Relaxed point defects in Bi2Te3 (R-3m)

Each is one defect in a periodic cell, named by the atoms that it adds and removes. Nearby atoms may have rearranged, and its site needn't be the most stable one. Unless it was free, the lattice is the bulk crystal's, which may come from another functional.

One Te vacancy (Bi24Te35), relaxed in r2SCAN+D4:
59
Lattice="6.5998 -11.4312 0 -4.3999 20.3221 10.5665 -13.1996 -7.6208 0" pbc="T T T"
Te -4.4 -15.243 0.007
Te -6.565 -11.411 0.009
Te -2.229 -11.424 0.021
Te -8.801 -7.62 0.007
Te -4.408 -7.65 0.021
Te -0.002 -7.622 0.045
Te -6.615 -3.819 0.008
Bi -8.728 -12.66 1.936
Bi -11.001 -8.879 2.014
Bi -13.19 -5.088 2.014
Bi -8.801 -5.082 2.044
Bi -4.418 -5.094 2.048
Bi -6.621 -1.279 2.048
Bi -2.189 -1.264 2.019
Bi -4.416 -12.713 2.073
Bi -6.618 -8.899 2.073
Bi -2.201 -8.892 2.092
Bi 2.208 -8.857 2.072
Bi 0.034 -5.091 2.072
Te -8.82 -10.171 3.728
Te -11.027 -6.366 3.742
Te -13.219 -2.553 3.728
Te -4.403 -2.542 3.708
Te -0.013 -2.505 3.734
Te -2.175 1.241 3.734
Te -4.381 5.091 3.739
Te -6.608 -6.347 3.759
Te -2.207 -6.329 3.758
Te -8.801 -2.549 3.759
Te -11.016 1.261 3.773
Te -6.585 1.253 3.758
Te -6.601 -3.811 6.836
Te -8.775 -0.008 6.827
Te -10.994 3.835 6.827
Te -6.609 3.805 6.82
Te -2.183 3.759 6.837
Te 2.15 3.752 6.85
Te -0.015 7.612 6.808
Te -4.436 7.662 6.837
Te -2.276 11.417 6.85
Te -4.315 -0.021 6.858
Te -8.775 7.704 6.858
Bi -8.502 10.333 8.441
Bi -8.804 2.538 8.519
Bi -4.404 2.525 8.506
Bi -2.212 6.344 8.51
Bi 2.208 6.331 8.482
Bi -10.979 6.396 8.533
Bi -6.615 6.355 8.506
Bi -13.15 10.156 8.533
Bi -0.013 10.178 8.482
Bi -2.218 13.961 8.514
Bi -4.488 10.155 8.608
Bi -6.649 13.898 8.608
Te -2.27 8.912 10.486
Te 2.174 8.876 10.538
Te -6.616 16.441 10.486
Te -13.2 5.071 10.554
Te -15.408 8.896 10.554
